Relaxed crystal structures

Nb2RuPt (P4/mmm), relaxed in r2SCAN:
{"group": "P4/mmm", "cell": {"a": 4.053, "c": 3.879}, "sites": [["Nb", "2e", 0, 0.5, 0.5], ["Ru", "1a", 0, 0, 0], ["Pt", "1c", 0.5, 0.5, 0]]}

NbAu2 (P6/mmm), relaxed in BEEF-vdW:
{"group": "P6/mmm", "cell": {"a": 4.724, "c": 2.779}, "sites": [["Nb", "1a", 0, 0, 0], ["Au", "2d", "1/3", "2/3", 0.5]]}

NbIr (Pmma), relaxed in r2SCAN:
{"group": "Pmma", "cell": {"a": 4.607, "b": 2.826, "c": 4.899}, "sites": [["Nb", "2e", 0.25, 0, 0.3041], ["Ir", "2f", 0.25, 0.5, 0.8123]]}

NbGaGe (Cmcm), relaxed in BEEF-vdW:
{"group": "Cmcm", "cell": {"a": 3.72, "b": 14.484, "c": 3.724}, "sites": [["Nb", "4c", 0, 0.0994, 0.25], ["Ga", "4c", 0, 0.749, 0.25], ["Ge", "4c", 0, 0.4334, 0.25]]}

Nb4RuPt3 (I4/mmm), relaxed in r2SCAN:
{"group": "I4/mmm", "cell": {"a": 5.657, "c": 8.015}, "sites": [["Nb", "8f", 0.25, 0.25, 0.25], ["Ru", "2a", 0, 0, 0], ["Pt", "2b", 0, 0, 0.5], ["Pt", "4c", 0, 0.5, 0]]}

Nb3Ir5 (I4/mmm), relaxed in BEEF-vdW:
{"group": "I4/mmm", "cell": {"a": 5.654, "c": 7.828}, "sites": [["Nb", "2b", 0, 0, 0.5], ["Nb", "4c", 0, 0.5, 0], ["Ir", "2a", 0, 0, 0], ["Ir", "8f", 0.25, 0.25, 0.25]]}

Nb3Ir4Ga (I4/mmm), relaxed in BEEF-vdW:
{"group": "I4/mmm", "cell": {"a": 5.769, "c": 7.628}, "sites": [["Nb", "2b", 0, 0, 0.5], ["Nb", "4c", 0, 0.5, 0], ["Ga", "2a", 0, 0, 0], ["Ir", "8f", 0.25, 0.25, 0.25]]}

Nb3NiIr4 (I4/mmm), relaxed in BEEF-vdW:
{"group": "I4/mmm", "cell": {"a": 5.67, "c": 7.663}, "sites": [["Nb", "2b", 0, 0, 0.5], ["Nb", "4c", 0, 0.5, 0], ["Ni", "2a", 0, 0, 0], ["Ir", "8f", 0.25, 0.25, 0.25]]}

Nb3Ir5 (I4/mmm), relaxed in r2SCAN:
{"group": "I4/mmm", "cell": {"a": 5.612, "c": 7.77}, "sites": [["Nb", "2b", 0, 0, 0.5], ["Nb", "4c", 0, 0.5, 0], ["Ir", "2a", 0, 0, 0], ["Ir", "8f", 0.25, 0.25, 0.25]]}

Nb3Ir5 (P4/mmm), relaxed in r2SCAN:
{"group": "P4/mmm", "cell": {"a": 3.957, "c": 7.834}, "sites": [["Nb", "1a", 0, 0, 0], ["Nb", "1c", 0.5, 0.5, 0], ["Nb", "1b", 0, 0, 0.5], ["Ir", "1d", 0.5, 0.5, 0.5], ["Ir", "4i", 0, 0.5, 0.2552]]}

Nb3Ir5 (Fmm2), relaxed in r2SCAN:
{"group": "Fmm2", "cell": {"a": 5.59, "b": 9.114, "c": 9.665}, "sites": [["Nb", "4a", 0, 0, 0], ["Nb", "8c", 0, 0.2313, 0.32], ["Ir", "4a", 0, 0, 0.4977], ["Ir", "8b", 0.25, 0.25, 0.0666], ["Ir", "8d", 0.241, 0, 0.7442]]}
